Relaxed point defects in HfTa5Mo6 (Immm)

Each is one defect in a periodic cell, named by the atoms that it adds and removes. Nearby atoms may have rearranged, and its site needn't be the most stable one. Unless it was free, the lattice is the bulk crystal's, which may come from another functional.

As in place of one Hf atom (AsHf4Mo30Ta25), relaxed in r2SCAN:
60
Lattice="6.8493 3.2309 -6.8516 6.8493 3.2309 6.8516 -4.5662 -12.9238 0" pbc="T T T"
Mo 2.287 -8.09 -4.582
Ta 4.575 -6.466 -4.562
Ta 4.566 -3.231 -4.557
Ta 4.557 0.004 -4.562
Mo 6.846 1.628 -4.582
Mo 2.286 -4.88 -4.541
Mo 6.846 -1.581 -4.541
Mo 0.016 -8.088 -2.319
Mo 4.567 -8.095 -2.31
Ta 6.863 -6.47 -2.277
Ta 2.289 -6.444 -2.273
Mo 4.58 -4.832 -2.294
Ta 2.273 -3.213 -2.28
Ta 6.859 -3.249 -2.28
Mo 4.553 -1.63 -2.294
Ta 2.269 0.008 -2.277
Ta 6.844 -0.018 -2.273
Mo 4.565 1.633 -2.31
Mo 9.117 1.627 -2.319
Ta 6.849 3.231 -2.299
Mo -2.32 -11.295 0
Ta 0.016 -9.678 0
Mo -2.276 -8.119 0
Mo 2.287 -8.098 0
Hf 4.585 -6.468 0
Hf -0.005 -6.443 0
Mo 6.906 -4.853 0
Mo 2.283 -4.788 0
Ta 9.145 -3.251 0
Ta -0.012 -3.211 0
Ta 4.566 -3.231 0
Mo 6.85 -1.674 0
Mo 2.226 -1.609 0
As 0 0 0
Hf 4.547 0.006 0
Hf 9.138 -0.019 0
Mo 6.846 1.636 0
Mo 11.409 1.658 0
Ta 9.117 3.217 0
Mo 11.452 4.833 0
Mo 0.016 -8.088 2.319
Mo 4.567 -8.095 2.31
Ta 6.863 -6.47 2.277
Ta 2.289 -6.444 2.273
Mo 4.58 -4.832 2.294
Ta 2.273 -3.213 2.28
Ta 6.859 -3.249 2.28
Mo 4.553 -1.63 2.294
Ta 2.269 0.008 2.277
Ta 6.844 -0.018 2.273
Mo 4.565 1.633 2.31
Mo 9.117 1.627 2.319
Ta 6.849 3.231 2.299
Mo 2.286 -4.88 4.541
Mo 6.846 -1.581 4.541
Mo 2.287 -8.09 4.582
Ta 4.575 -6.466 4.562
Ta 4.566 -3.231 4.557
Ta 4.557 0.004 4.562
Mo 6.846 1.628 4.582

As in place of one Ta atom (AsHf5Mo30Ta24), relaxed in r2SCAN:
60
Lattice="6.8493 3.2309 -6.8516 6.8493 3.2309 6.8516 -4.5662 -12.9238 0" pbc="T T T"
Hf 6.853 3.233 -6.842
Ta 4.577 -6.461 -4.571
Ta 4.57 -3.228 -4.568
Ta 4.565 0.004 -4.57
Mo 2.289 -8.071 -4.523
Mo 2.291 -4.876 -4.542
Mo 6.85 -1.581 -4.543
Mo 6.852 1.614 -4.524
Mo 0.031 -8.116 -2.311
Mo 4.557 -8.096 -2.31
Ta 2.298 -6.481 -2.284
Ta 6.865 -6.439 -2.287
Mo 4.572 -4.837 -2.309
Ta 2.293 -3.254 -2.285
Ta 6.847 -3.203 -2.285
Mo 4.568 -1.62 -2.309
Ta 2.276 -0.018 -2.286
Ta 6.843 0.025 -2.284
Mo 4.583 1.639 -2.31
Mo 9.109 1.659 -2.311
As 6.852 3.232 -2.283
Mo -2.278 -11.278 0
Ta 0.01 -9.698 -0.002
Mo -2.272 -8.105 -0.013
Mo 2.291 -8.12 -0.009
Hf 0.014 -6.475 0.001
Hf 4.576 -6.462 0.008
Mo 2.29 -4.828 0.001
Mo 6.862 -4.809 0.007
Ta 0.001 -3.244 -0.017
Ta 4.57 -3.228 0.008
Ta 9.14 -3.213 -0.017
Mo 2.28 -1.648 0.007
Mo 6.85 -1.629 0.001
Hf 4.566 0.005 0.007
Hf 9.126 0.018 0
Mo 11.413 1.647 -0.012
Mo 6.85 1.663 -0.009
Ta 9.132 3.241 -0.001
Mo 11.419 4.82 0.001
Mo 0.015 -8.087 2.305
Mo 4.575 -8.094 2.313
Ta 6.866 -6.468 2.291
Ta 2.291 -6.442 2.305
Mo 4.582 -4.83 2.325
Ta 2.277 -3.214 2.291
Ta 6.864 -3.243 2.291
Mo 4.558 -1.627 2.325
Ta 2.276 0.011 2.29
Ta 6.85 -0.016 2.305
Mo 4.566 1.636 2.311
Mo 9.126 1.629 2.305
Ta 6.853 3.233 2.28
Mo 2.29 -8.052 4.544
Mo 2.281 -4.836 4.544
Mo 6.86 -1.622 4.544
Mo 6.85 1.595 4.544
Ta 4.586 -6.466 4.566
Ta 4.57 -3.229 4.566
Ta 4.555 0.009 4.566

As in place of one Mo atom (AsHf5Mo29Ta25), relaxed in r2SCAN:
60
Lattice="6.8493 3.2309 -6.8516 6.8493 3.2309 6.8516 -4.5662 -12.9238 0" pbc="T T T"
Ta 4.571 -6.461 -4.563
Mo 2.291 -4.852 -4.553
Ta 4.579 -3.229 -4.57
Ta 4.568 0.003 -4.569
Mo 6.85 1.595 -4.554
Mo 2.284 -8.06 -4.537
Mo 6.865 -1.609 -4.544
Mo 0.015 -8.095 -2.3
Mo 4.554 -8.091 -2.297
Ta 6.847 -6.455 -2.282
Ta 2.289 -6.446 -2.31
Mo 4.574 -4.834 -2.309
Ta 2.293 -3.233 -2.288
Ta 6.856 -3.222 -2.286
Mo 4.574 -1.626 -2.311
Ta 2.285 -0.001 -2.292
Ta 6.851 0.012 -2.285
Mo 4.56 1.638 -2.317
Mo 9.134 1.642 -2.309
Ta 6.847 3.215 -2.319
Mo -2.287 -11.285 0.001
Ta -0.033 -9.711 0.001
As 2.291 -8.156 0.002
Mo -2.263 -8.104 0.002
Hf 0.005 -6.455 0.002
Hf 4.57 -6.453 0.002
Mo 2.293 -4.818 0.002
Mo 6.859 -4.799 0.001
Ta 0.011 -3.235 0.002
Ta 4.574 -3.231 0.002
Ta 9.133 -3.222 0.001
Mo 2.295 -1.66 0.002
Mo 6.845 -1.622 0.001
Hf 0.007 0.002 0.001
Hf 4.57 0.015 0.001
Hf 9.131 0.012 0.002
Mo 11.425 1.646 0.002
Mo 6.849 1.7 0.002
Ta 9.171 3.212 0.002
Mo 11.406 4.821 0.001
Mo 0.015 -8.095 2.303
Mo 4.554 -8.091 2.3
Ta 6.847 -6.455 2.284
Ta 2.289 -6.446 2.313
Mo 4.573 -4.834 2.312
Ta 2.293 -3.233 2.292
Ta 6.856 -3.222 2.289
Mo 4.574 -1.626 2.314
Ta 2.285 -0.001 2.295
Ta 6.851 0.012 2.288
Mo 4.56 1.638 2.32
Mo 9.134 1.642 2.312
Ta 6.847 3.215 2.322
Mo 2.284 -8.061 4.54
Mo 6.865 -1.609 4.547
Ta 4.571 -6.461 4.566
Mo 2.291 -4.852 4.556
Ta 4.579 -3.229 4.573
Ta 4.567 0.003 4.572
Mo 6.85 1.595 4.556
